Relaxed surfaces of YCuSn (P63mc)

Miller indices refer to the conventional cell with roughly a = 4.5 Å, c = 7.3 Å. A slab's termination, or an adsorbate's site, needn't be the most stable one. Unless it was free, the lattice is the bulk crystal's, which may come from another functional.

A (10-12) slab (8 Cu, 8 Sn and 8 Y atoms), relaxed in r2SCAN with the first 12 atoms held:
24
Lattice="4.5122 0 0 0 10.7065 0 0 0 24.6983" pbc="T T F"
Cu 0 7.789 10.321
Sn 2.256 2.9 10.816
Cu 0 1.485 11.211
Y 0 5.002 11.156
Y 2.256 10.356 11.156
Sn 2.256 7.302 11.707
Cu 2.256 4.937 12.992
Sn 0 0.048 13.487
Y 2.256 2.15 13.827
Y 0 7.503 13.827
Cu 2.256 9.339 13.882
Sn 0 4.45 14.377
Sn 0 5.835 8.103
Cu 2.256 0.653 8.436
Y 0 2.623 8.505
Y 2.256 7.883 8.452
Cu 2.256 4.763 8.932
Sn 0 10.187 8.949
Cu 0 2.22 15.758
Cu 0 6.578 16.344
Sn 2.256 7.895 16.264
Y 2.256 4.634 16.463
Y 0 10.115 16.573
Sn 2.256 1.594 17.042

A (10-12) slab (8 Cu, 8 Sn and 8 Y atoms), relaxed in r2SCAN with the first 12 atoms held:
24
Lattice="4.5122 0 0 0 10.7065 0 0 0 24.6983" pbc="T T F"
Sn 0 5.835 6.853
Cu 2.256 0.653 7.186
Y 2.256 7.883 7.202
Y 0 2.623 7.255
Cu 2.256 4.763 7.682
Sn 0 10.187 7.699
Cu 0 7.789 9.071
Sn 2.256 2.9 9.566
Y 0 5.002 9.906
Y 2.256 10.356 9.906
Cu 0 1.485 9.961
Sn 2.256 7.302 10.457
Cu 2.256 4.987 11.777
Sn 0 0.107 12.205
Y 0 7.678 12.499
Y 2.256 2.195 12.692
Cu 2.256 9.519 12.763
Sn 0 4.594 13.121
Cu 0 2.495 14.705
Cu 0 6.719 15.03
Sn 2.256 8.02 15.021
Y 2.256 4.778 15.216
Y 0 10.273 15.302
Sn 2.256 1.734 15.875

A (10-12) slab (8 Cu, 8 Sn and 8 Y atoms), relaxed in r2SCAN with the first 12 atoms held:
24
Lattice="4.5122 0 0 0 10.7065 0 0 0 24.6983" pbc="T T F"
Sn 2.256 1.594 6.407
Y 0 10.115 6.875
Y 2.256 4.634 6.986
Cu 0 6.578 7.105
Sn 2.256 7.895 7.184
Cu 0 2.22 7.691
Sn 0 4.45 9.071
Y 2.256 2.15 9.622
Y 0 7.503 9.622
Cu 2.256 9.339 9.566
Sn 0 0.048 9.961
Cu 2.256 4.937 10.457
Sn 2.256 7.229 11.793
Cu 0 1.461 12.233
Y 2.256 10.254 12.247
Y 0 4.919 12.273
Sn 2.256 2.765 12.731
Cu 0 7.784 13.138
Cu 2.256 4.739 14.506
Sn 0 10.155 14.495
Cu 2.256 0.661 14.926
Y 0 2.597 14.985
Y 2.256 7.867 15.015
Sn 0 5.804 15.326

A (10-12) slab with O added as an adsorbate (16 Cu, 1 O, 16 Sn and 16 Y atoms), relaxed in r2SCAN with the first 24 atoms held:
49
Lattice="9.0243 0 0 0 10.7065 0 0 0 24.6983" pbc="T T F"
Sn 2.256 1.594 6.407
Sn 6.768 1.594 6.407
Y 0 10.115 6.875
Y 4.512 10.115 6.875
Y 2.256 4.634 6.986
Y 6.768 4.634 6.986
Cu 0 6.578 7.105
Cu 4.512 6.578 7.105
Sn 2.256 7.895 7.184
Sn 6.768 7.895 7.184
Cu 0 2.22 7.691
Cu 4.512 2.22 7.691
Sn 0 4.45 9.071
Sn 4.512 4.45 9.071
Y 2.256 2.15 9.622
Y 6.768 2.15 9.622
Y 0 7.503 9.622
Y 4.512 7.503 9.622
Cu 2.256 9.339 9.566
Cu 6.768 9.339 9.566
Sn 0 0.048 9.961
Sn 4.512 0.048 9.961
Cu 2.256 4.937 10.457
Cu 6.768 4.937 10.457
Sn 2.256 7.237 11.812
Sn 6.768 7.253 11.769
Y 6.768 10.26 12.227
Cu 0.01 1.471 12.261
Cu 4.5 1.471 12.261
Y 4.575 4.929 12.296
Y 8.961 4.929 12.296
Y 2.255 10.277 12.283
Sn 2.255 2.891 12.53
Sn 6.767 2.724 12.858
Cu 4.525 7.789 13.139
Cu 9.01 7.789 13.139
Cu 2.255 4.905 14.31
Sn 4.558 10.148 14.476
Sn 8.976 10.147 14.476
Cu 6.767 4.713 14.581
Cu 6.768 0.739 14.866
Y 6.767 7.845 15.015
Y 2.255 7.876 15.04
Y 0.378 2.555 15.095
Y 4.131 2.556 15.095
Cu 2.256 0.196 15.271
Sn 0.001 5.813 15.326
Sn 4.508 5.813 15.326
O 2.255 2.069 15.902

A (10-12) slab with O added as an adsorbate (16 Cu, 1 O, 16 Sn and 16 Y atoms), relaxed in r2SCAN with the first 24 atoms held:
49
Lattice="9.0243 0 0 0 10.7065 0 0 0 24.6983" pbc="T T F"
Sn 0 5.835 6.853
Sn 4.512 5.835 6.853
Cu 2.256 0.653 7.186
Cu 6.768 0.653 7.186
Y 2.256 7.883 7.202
Y 6.768 7.883 7.202
Y 0 2.623 7.255
Y 4.512 2.623 7.255
Cu 2.256 4.763 7.682
Cu 6.768 4.763 7.682
Sn 0 10.187 7.699
Sn 4.512 10.187 7.699
Cu 0 7.789 9.071
Cu 4.512 7.789 9.071
Sn 2.256 2.9 9.566
Sn 6.768 2.9 9.566
Y 0 5.002 9.906
Y 4.512 5.002 9.906
Y 2.256 10.356 9.906
Y 6.768 10.356 9.906
Cu 0 1.485 9.961
Cu 4.512 1.485 9.961
Sn 2.256 7.302 10.457
Sn 6.768 7.302 10.457
Cu 2.296 5.026 11.802
Cu 6.729 5.026 11.802
Sn 4.512 0.012 12.16
Sn 0 0.112 12.253
Y 4.512 7.608 12.538
Y 2.365 2.199 12.652
Y 6.659 2.199 12.652
Y 0 7.54 12.676
Cu 2.238 9.433 12.703
Cu 6.786 9.433 12.703
Sn 0 4.381 12.909
Sn 4.512 4.583 13.257
Cu 0 2.207 14.394
Cu 4.512 2.538 14.843
Sn 2.34 8.059 15.013
Sn 6.684 8.059 15.013
Cu 4.512 6.598 15.068
Y 0 10.202 15.332
Y 4.512 10.288 15.294
Y 1.809 4.841 15.392
Y 7.215 4.841 15.392
Cu 0 7.182 15.599
Sn 2.228 1.672 15.785
Sn 6.796 1.672 15.785
O 0 5.322 16.305

A (10-12) slab (16 Cu, 16 Sn and 16 Y atoms), relaxed in r2SCAN with the first 24 atoms held:
48
Lattice="9.0243 0 0 0 10.7065 0 0 0 24.6983" pbc="T T F"
Sn 2.256 1.594 6.407
Sn 6.768 1.594 6.407
Y 0 10.115 6.875
Y 4.512 10.115 6.875
Y 2.256 4.634 6.986
Y 6.768 4.634 6.986
Cu 0 6.578 7.105
Cu 4.512 6.578 7.105
Sn 2.256 7.895 7.184
Sn 6.768 7.895 7.184
Cu 0 2.22 7.691
Cu 4.512 2.22 7.691
Sn 0 4.45 9.071
Sn 4.512 4.45 9.071
Y 2.256 2.15 9.622
Y 6.768 2.15 9.622
Y 0 7.503 9.622
Y 4.512 7.503 9.622
Cu 2.256 9.339 9.566
Cu 6.768 9.339 9.566
Sn 0 0.048 9.961
Sn 4.512 0.048 9.961
Cu 2.256 4.937 10.457
Cu 6.768 4.937 10.457
Sn 2.256 7.222 11.797
Sn 6.768 7.219 11.8
Cu -0.001 1.456 12.233
Cu 4.511 1.456 12.233
Y 6.768 10.248 12.249
Y -0.001 4.908 12.273
Y 4.512 4.908 12.273
Y 2.255 10.247 12.254
Sn 2.255 2.748 12.74
Sn 6.767 2.753 12.745
Cu 4.515 7.773 13.142
Cu 9.02 7.773 13.142
Cu 2.255 4.723 14.508
Cu 6.767 4.753 14.489
Sn 4.515 10.146 14.493
Sn 9.019 10.146 14.493
Cu 6.768 0.658 14.927
Cu 2.256 0.638 14.95
Y 0.005 2.589 14.993
Y 4.505 2.589 14.993
Y 2.255 7.857 15.016
Y 6.767 7.865 15.025
Sn 0.002 5.795 15.334
Sn 4.508 5.795 15.333

A (10-12) slab with O2H added as an adsorbate (16 Cu, 1 H, 2 O, 16 Sn and 16 Y atoms), relaxed in r2SCAN with the first 24 atoms held:
51
Lattice="9.0243 0 0 0 10.7065 0 0 0 24.6983" pbc="T T F"
Sn 0 5.835 6.853
Sn 4.512 5.835 6.853
Cu 2.256 0.653 7.186
Cu 6.768 0.653 7.186
Y 2.256 7.883 7.202
Y 6.768 7.883 7.202
Y 0 2.623 7.255
Y 4.512 2.623 7.255
Cu 2.256 4.763 7.682
Cu 6.768 4.763 7.682
Sn 0 10.187 7.699
Sn 4.512 10.187 7.699
Cu 0 7.789 9.071
Cu 4.512 7.789 9.071
Sn 2.256 2.9 9.566
Sn 6.768 2.9 9.566
Y 0 5.002 9.906
Y 4.512 5.002 9.906
Y 2.256 10.356 9.906
Y 6.768 10.356 9.906
Cu 0 1.485 9.961
Cu 4.512 1.485 9.961
Sn 2.256 7.302 10.457
Sn 6.768 7.302 10.457
Cu 2.285 5.038 11.805
Cu 6.747 5.019 11.795
Sn 4.511 0.019 12.197
Sn 9.018 0.078 12.243
Y 2.328 2.213 12.607
Y 6.697 2.203 12.623
Y 4.512 7.56 12.596
Y 9.023 7.504 12.669
Cu 2.235 9.411 12.664
Cu 6.778 9.385 12.72
Sn 0.014 4.364 12.952
Sn 4.52 4.533 13.211
Cu 0.001 2.143 14.392
Cu 4.495 2.343 14.64
Sn 2.329 8.055 14.933
Sn 6.686 7.938 15.01
Cu 4.496 6.475 15.183
Y 8.954 10.111 15.312
Y 4.567 10.179 15.322
Y 7.248 4.769 15.488
Y 1.988 4.798 15.591
Cu 0.037 7.09 15.579
Sn 2.229 1.497 15.685
Sn 6.777 1.613 15.749
O 0.057 5.257 16.347
O 3.793 5.295 16.73
H 3.844 5.754 17.572

A (10-12) slab with O2H added as an adsorbate (16 Cu, 1 H, 2 O, 16 Sn and 16 Y atoms), relaxed in r2SCAN with the first 24 atoms held:
51
Lattice="9.0243 0 0 0 10.7065 0 0 0 24.6983" pbc="T T F"
Sn 0 5.835 6.853
Sn 4.512 5.835 6.853
Cu 2.256 0.653 7.186
Cu 6.768 0.653 7.186
Y 2.256 7.883 7.202
Y 6.768 7.883 7.202
Y 0 2.623 7.255
Y 4.512 2.623 7.255
Cu 2.256 4.763 7.682
Cu 6.768 4.763 7.682
Sn 0 10.187 7.699
Sn 4.512 10.187 7.699
Cu 0 7.789 9.071
Cu 4.512 7.789 9.071
Sn 2.256 2.9 9.566
Sn 6.768 2.9 9.566
Y 0 5.002 9.906
Y 4.512 5.002 9.906
Y 2.256 10.356 9.906
Y 6.768 10.356 9.906
Cu 0 1.485 9.961
Cu 4.512 1.485 9.961
Sn 2.256 7.302 10.457
Sn 6.768 7.302 10.457
Cu 2.307 5.036 11.818
Cu 6.726 5.032 11.795
Sn 4.51 0.07 12.252
Sn 9.022 0.074 12.266
Y 4.522 7.568 12.548
Y 2.281 2.205 12.584
Y 6.74 2.233 12.584
Y 9.011 7.513 12.669
Cu 2.248 9.385 12.677
Cu 6.771 9.449 12.745
Sn 0 4.376 12.915
Sn 4.529 4.502 13.265
Cu 9.018 2.147 14.388
Cu 4.506 2.157 14.446
Sn 2.329 7.97 14.984
Sn 6.699 8.041 15.036
Cu 4.534 6.559 15.062
Y 0.08 10.121 15.336
Y 1.834 4.785 15.37
Y 4.431 10.139 15.372
Y 7.205 4.791 15.467
Cu 0.002 7.119 15.586
Sn 6.76 1.527 15.714
Sn 2.249 1.617 15.737
O 0.047 5.279 16.307
O 6.681 3.315 17.012
H 7.222 3.192 17.798

A (10-12) slab with O2H added as an adsorbate (16 Cu, 1 H, 2 O, 16 Sn and 16 Y atoms), relaxed in r2SCAN with the first 24 atoms held:
51
Lattice="9.0243 0 0 0 10.7065 0 0 0 24.6983" pbc="T T F"
Sn 0 5.835 6.853
Sn 4.512 5.835 6.853
Cu 2.256 0.653 7.186
Cu 6.768 0.653 7.186
Y 2.256 7.883 7.202
Y 6.768 7.883 7.202
Y 0 2.623 7.255
Y 4.512 2.623 7.255
Cu 2.256 4.763 7.682
Cu 6.768 4.763 7.682
Sn 0 10.187 7.699
Sn 4.512 10.187 7.699
Cu 0 7.789 9.071
Cu 4.512 7.789 9.071
Sn 2.256 2.9 9.566
Sn 6.768 2.9 9.566
Y 0 5.002 9.906
Y 4.512 5.002 9.906
Y 2.256 10.356 9.906
Y 6.768 10.356 9.906
Cu 0 1.485 9.961
Cu 4.512 1.485 9.961
Sn 2.256 7.302 10.457
Sn 6.768 7.302 10.457
Cu 6.784 5.019 11.785
Cu 2.236 5.052 11.803
Sn 9.021 0.113 12.226
Sn 4.528 0.174 12.267
Y 0.076 7.693 12.493
Y 4.433 7.73 12.489
Y 6.815 2.244 12.641
Y 2.22 2.28 12.586
Cu 6.773 9.465 12.737
Sn 4.518 4.584 13.093
Sn 9.011 4.593 13.206
Cu 2.258 9.944 13.291
Cu 4.529 2.264 14.45
Cu 0.009 2.383 14.643
Cu 0.002 6.596 15.025
Cu 4.505 6.716 14.97
Sn 6.799 7.926 14.961
Sn 2.225 7.953 15.068
Y 4.622 10.118 15.342
Y 8.928 10.136 15.337
Y 2.408 4.659 15.368
Y 6.616 4.703 15.355
Sn 2.276 1.396 15.591
Sn 6.771 1.657 15.815
O 4.844 5.473 16.83
O 3.723 4.512 17.096
H 4.781 6.088 17.574

A (10-12) slab (16 Cu, 16 Sn and 16 Y atoms), relaxed in r2SCAN with the first 24 atoms held:
48
Lattice="9.0243 0 0 0 10.7065 0 0 0 24.6983" pbc="T T F"
Sn 0 5.835 6.853
Sn 4.512 5.835 6.853
Cu 2.256 0.653 7.186
Cu 6.768 0.653 7.186
Y 2.256 7.883 7.202
Y 6.768 7.883 7.202
Y 0 2.623 7.255
Y 4.512 2.623 7.255
Cu 2.256 4.763 7.682
Cu 6.768 4.763 7.682
Sn 0 10.187 7.699
Sn 4.512 10.187 7.699
Cu 0 7.789 9.071
Cu 4.512 7.789 9.071
Sn 2.256 2.9 9.566
Sn 6.768 2.9 9.566
Y 0 5.002 9.906
Y 4.512 5.002 9.906
Y 2.256 10.356 9.906
Y 6.768 10.356 9.906
Cu 0 1.485 9.961
Cu 4.512 1.485 9.961
Sn 2.256 7.302 10.457
Sn 6.768 7.302 10.457
Cu 2.256 4.988 11.781
Cu 6.768 4.988 11.781
Sn 0 0.108 12.205
Sn 4.512 0.108 12.205
Y 0 7.682 12.495
Y 4.512 7.682 12.495
Y 2.256 2.198 12.693
Y 6.768 2.198 12.694
Cu 2.256 9.523 12.766
Cu 6.769 9.522 12.766
Sn 0 4.601 13.128
Sn 4.512 4.601 13.128
Cu 0 2.498 14.704
Cu 4.512 2.498 14.705
Cu 0 6.728 15.029
Cu 4.512 6.727 15.028
Sn 2.257 8.029 15.024
Sn 6.768 8.028 15.024
Y 2.256 4.782 15.226
Y 6.768 4.782 15.227
Y 0 10.283 15.301
Y 4.513 10.281 15.302
Sn 2.257 1.75 15.887
Sn 6.769 1.751 15.889

A (10-12) slab (10 Cu, 10 Sn and 10 Y atoms), relaxed in r2SCAN with the first 8 atoms held:
30
Lattice="4.5122 0 0 0 10.7065 0 0 0 27.3691" pbc="T T F"
Sn 2.256 7.302 11.707
Cu 2.256 4.937 12.992
Sn 0 0.048 13.487
Y 2.256 2.15 13.827
Y 0 7.503 13.827
Cu 2.256 9.339 13.882
Sn 0 4.45 14.377
Cu 0 2.085 15.663
Sn 0 5.854 8.137
Cu 2.256 0.704 8.518
Y 0 2.639 8.467
Y 2.256 7.911 8.455
Cu 2.256 4.776 8.942
Sn 0 10.201 8.963
Cu 0 7.829 10.334
Sn 2.256 2.818 10.729
Cu 0 1.498 11.216
Y 0 4.965 11.178
Y 2.256 10.313 11.195
Sn 2.256 7.931 16.128
Y 2.256 4.785 16.435
Y 0 10.012 16.616
Cu 0 6.621 16.651
Sn 2.256 1.705 17.039
Cu 2.256 10.303 18.61
Sn 0 5.133 18.936
Cu 2.256 3.819 18.952
Y 0 1.88 19.133
Y 2.256 7.379 19.226
Sn 0 9.555 19.805

A (10-12) slab (20 Cu, 20 Sn and 20 Y atoms), relaxed in r2SCAN with the first 22 atoms held:
60
Lattice="9.0243 0 0 0 10.7065 0 0 0 28.6543" pbc="T T F"
Cu 2.256 4.937 12.992
Cu 6.768 4.937 12.992
Sn 0 0.048 13.487
Sn 4.512 0.048 13.487
Y 2.256 2.15 13.827
Y 6.768 2.15 13.827
Y 0 7.503 13.827
Y 4.512 7.503 13.827
Cu 2.256 9.339 13.882
Cu 6.768 9.339 13.882
Sn 0 4.45 14.377
Sn 4.512 4.45 14.377
Cu 0 2.085 15.663
Cu 4.512 2.085 15.663
Sn 2.256 7.902 16.158
Sn 6.768 7.902 16.158
Y 2.256 4.651 16.498
Y 6.768 4.651 16.498
Y 0 10.004 16.498
Y 4.512 10.004 16.498
Cu 0 6.487 16.553
Cu 4.512 6.487 16.553
Sn 0.006 5.804 8.116
Sn 4.507 5.804 8.115
Y 6.768 7.85 8.444
Y 2.256 7.911 8.45
Cu 2.256 0.582 8.459
Y 0.087 2.586 8.528
Y 4.425 2.586 8.528
Cu 6.768 4.702 8.923
Sn 4.557 10.193 8.946
Sn 8.98 10.193 8.948
Cu 2.256 4.745 8.952
Cu 0.004 7.838 10.326
Cu 4.508 7.839 10.326
Sn 2.256 2.812 10.781
Sn 6.768 2.837 10.78
Y 6.767 10.313 11.131
Cu 4.525 1.459 11.19
Cu 9.011 1.458 11.19
Y 0.015 4.972 11.171
Y 4.497 4.972 11.17
Y 2.257 10.281 11.178
Sn 2.256 7.262 11.682
Sn 6.768 7.279 11.678
Sn 2.247 1.6 17.019
Sn 6.777 1.603 17.027
Cu 2.238 10.103 18.431
Cu 6.786 10.099 18.426
Sn 4.512 4.993 18.927
Cu 2.246 3.714 19.006
Cu 6.779 3.711 19.003
Sn 0.001 5.048 18.987
Y 0.006 1.786 19.127
Y 4.506 1.804 19.108
Y 2.467 7.304 19.172
Y 6.557 7.303 19.172
Sn 4.513 9.563 19.762
Sn 9.023 9.585 19.864
Cu -0.001 7.139 20.465

A (10-13) slab (20 Cu, 20 Sn and 20 Y atoms), relaxed in r2SCAN with the first 22 atoms held:
60
Lattice="9.0243 0 0 2.2561 13.8195 0 0 0 25.6959" pbc="T T F"
Sn 2.256 6.026 11.788
Sn 6.768 6.026 11.788
Y 2.256 9.128 11.838
Y 6.768 9.128 11.838
Sn 2.256 12.383 12.133
Sn 6.768 12.383 12.133
Cu 4.512 10.919 12.247
Cu 9.024 10.919 12.247
Cu 2.256 3.457 12.592
Cu 6.768 3.457 12.592
Y 2.256 0.561 12.873
Y 6.768 0.561 12.873
Sn 4.512 2.711 13.858
Sn 9.024 2.711 13.858
Y 4.512 5.813 13.907
Y 9.024 5.813 13.907
Sn 4.512 9.068 14.203
Sn 9.024 9.068 14.203
Cu 2.256 7.604 14.317
Cu 6.768 7.604 14.317
Cu 4.512 0.142 14.661
Cu 9.024 0.142 14.661
Sn 2.258 12.878 7.748
Y 9.027 2.036 7.883
Sn 4.511 5.297 8.046
Sn 9.024 5.281 7.96
Cu 2.232 4.117 8.675
Cu 6.79 4.117 8.671
Y 2.27 7.207 8.687
Y 6.754 7.205 8.705
Cu 2.259 10.54 8.947
Cu 6.768 10.385 9.256
Sn 4.476 9.352 9.682
Sn 9.063 9.351 9.668
Y 4.548 12.476 9.706
Y 8.989 12.474 9.703
Sn 2.257 1.873 10.075
Sn 6.767 1.877 10.073
Cu 9.024 0.453 10.261
Cu 9.024 6.805 10.546
Cu 4.514 0.673 10.616
Cu 4.513 6.81 10.561
Y 4.509 3.862 10.737
Y 9.028 3.881 10.811
Y 6.767 11.095 14.818
Y 2.259 11.13 15.008
Y 6.746 2.532 15.926
Y 2.279 2.583 15.939
Sn 4.435 13.306 16.018
Sn 9.102 13.283 16.017
Cu 4.477 4.416 16.236
Cu 9.067 4.429 16.205
Sn 6.768 5.646 16.345
Sn 2.26 5.836 16.507
Cu 4.769 10.724 16.599
Cu 8.77 10.709 16.593
Y 4.73 7.759 17
Y 8.809 7.757 17.001
Y 6.766 12.814 17.814
Sn 6.77 9.842 18.119

A (0001) slab (8 Cu, 8 Sn and 8 Y atoms), relaxed in r2SCAN with the first 10 atoms held:
24
Lattice="4.5122 0 0 0 7.8153 0 0 0 29.9357" pbc="T T F"
Cu 0 2.605 12.604
Cu 2.256 6.513 12.604
Sn 2.256 1.303 13.283
Sn 0 5.21 13.283
Y 0 0 14.968
Y 2.256 3.908 14.968
Cu 2.256 1.303 16.263
Cu 0 5.21 16.263
Sn 0 2.605 16.942
Sn 2.256 6.513 16.942
Y 0 0.087 7.9
Cu 2.256 1.335 9.266
Cu 0 5.262 9.467
Sn 2.256 6.523 9.457
Sn 0 2.644 9.568
Y 2.256 3.914 11.218
Y 0 7.814 11.344
Y 2.256 3.886 18.635
Y 0 0.048 18.754
Cu 2.256 6.486 19.971
Cu 0 2.664 20.114
Sn 2.256 1.233 20.717
Sn 0 5.338 20.745
Y 2.256 3.857 22.018

A (20-23) slab (14 Cu, 14 Sn and 14 Y atoms), relaxed in r2SCAN with the first 18 atoms held:
42
Lattice="4.5122 0 0 2.2561 18.7518 0 0 0 25.2489" pbc="T T F"
Sn 4.512 1.14 10.7
Y 2.256 3.269 10.737
Sn 4.512 5.625 10.954
Cu 4.512 14.064 11.038
Cu 4.512 18.548 11.292
Y 2.256 16.723 11.499
Sn 2.256 9.295 12.225
Y 4.512 11.424 12.262
Sn 2.256 13.779 12.479
Cu 4.512 3.466 12.563
Cu 4.512 7.951 12.817
Y 2.256 6.125 13.024
Sn 4.512 17.449 13.75
Y 4.512 0.827 13.786
Sn 2.256 3.182 14.004
Cu 2.256 11.621 14.088
Cu 2.256 16.105 14.342
Y 4.512 14.28 14.549
Sn 2.256 3.677 7.613
Y 4.512 5.804 7.655
Sn 2.256 8.106 7.898
Y 2.256 0.541 8.453
Cu 4.512 2.729 8.582
Cu 2.256 17.307 8.676
Sn 4.512 11.746 9.142
Y 2.256 13.806 9.191
Sn 4.512 16.224 9.329
Cu 2.256 6.018 9.612
Cu 2.256 10.447 9.645
Y 4.512 8.595 9.966
Y 2.256 8.916 15.279
Sn 4.512 11.33 15.507
Sn 4.512 6.8 15.574
Cu 2.256 1.148 15.687
Cu 2.256 5.505 15.656
Y 4.512 3.58 16.06
Cu 4.512 9.166 16.943
Sn 2.256 14.997 16.879
Y 4.512 17.221 16.886
Sn 4.512 0.689 17.062
Cu 4.512 13.684 17.202
Y 2.256 11.884 17.466
